Relaxed point defects in CaTaN2 (P63/mmc)

Each is one defect in a periodic cell, named by the atoms that it adds and removes. Nearby atoms may have rearranged, and its site needn't be the most stable one. Unless it was free, the lattice is the bulk crystal's, which may come from another functional.

One interstitial He atom (Ca14HeN28Ta14, net moment 8.2 μB), relaxed in r2SCAN with the lattice free:
57
Lattice="6.2334 5.3983 0 1.5583 -8.0974 0 0 0 -11.4514" pbc="T T T"
N 1.561 -6.301 -9.879
N 3.117 -3.599 -9.856
N 6.233 -3.602 -9.856
N 1.559 -0.899 -9.879
N 4.677 -0.902 -9.856
N 3.115 1.796 -9.879
N 6.234 1.797 -9.86
Ta 1.559 0.898 -8.676
Ta 1.557 -4.501 -8.603
Ta 4.676 -4.5 -8.602
Ta 3.117 -1.802 -8.602
Ta 6.233 -1.801 -8.602
Ta 4.676 0.899 -8.603
Ta 6.235 3.595 -8.603
N 1.532 -6.284 -7.373
N 1.558 -0.933 -7.373
N 3.145 1.813 -7.373
N 3.117 -3.598 -7.34
N 6.231 -3.603 -7.34
N 4.678 -0.903 -7.34
N 6.234 1.797 -7.343
He 1.559 0.898 -6.248
Ca 3.118 -5.327 -5.693
Ca 1.549 -2.687 -5.733
Ca 4.675 -2.701 -5.733
Ca 7.728 -2.737 -5.693
Ca 3.18 -0.04 -5.693
Ca 6.251 -0.001 -5.733
Ca 4.668 2.682 -5.733
N 1.559 -4.492 -4.13
N 4.681 -4.496 -4.13
N 3.118 -1.808 -4.13
N 6.227 -1.799 -4.13
N 1.559 0.898 -4.068
N 4.683 0.893 -4.13
N 6.226 3.592 -4.13
Ta 1.562 -6.301 -2.861
Ta 3.116 -3.594 -2.865
Ta 6.229 -3.605 -2.865
Ta 1.558 -0.898 -2.861
Ta 4.682 -0.904 -2.865
Ta 3.114 1.795 -2.861
Ta 6.234 1.797 -2.87
N 1.557 -4.497 -1.611
N 4.68 -4.498 -1.609
N 3.117 -1.806 -1.609
N 6.229 -1.799 -1.609
N 1.559 0.898 -1.579
N 4.679 0.897 -1.611
N 6.232 3.594 -1.611
Ca 3.117 -5.393 -0.027
Ca 1.558 -2.702 -0.016
Ca 4.675 -2.701 -0.012
Ca 3.123 -0.006 -0.027
Ca 6.234 -0.001 -0.016
Ca 4.676 2.697 -0.016
Ca 6.227 5.393 -0.027
